Relaxed surfaces of InSbSi2Te6 (R3)

Miller indices refer to the conventional cell with roughly a = 7.1 Å, c = 21.5 Å. A slab's termination, or an adsorbate's site, needn't be the most stable one. Unless it was free, the lattice is the bulk crystal's, which may come from another functional.

A (0001) slab (2 In, 2 Sb, 4 Si and 12 Te atoms), relaxed in r2SCAN+rVV10 with the first 8 atoms held:
20
Lattice="7.1146 0 0 -3.5573 6.1614 0 0 0 25.4526" pbc="T T F"
Si 0 0 10.262
Te 1.151 2.096 11.045
Te -2.318 4.116 11.045
Te 1.166 6.11 11.045
Te 2.41 0.047 14.408
Te 5.868 2.064 14.408
Te 2.393 4.05 14.408
Si 0 4.108 15.186
Te -1.145 2.095 7.173
Te 2.315 4.122 7.173
Te -1.17 6.105 7.173
Si 0 0 7.954
Sb 3.557 2.054 9.102
In 0 4.108 9.11
Sb 0 0 16.344
In 3.557 2.054 16.353
Si 0 4.108 17.495
Te 4.706 0.038 18.281
Te 1.237 2.067 18.281
Te 4.729 4.057 18.281
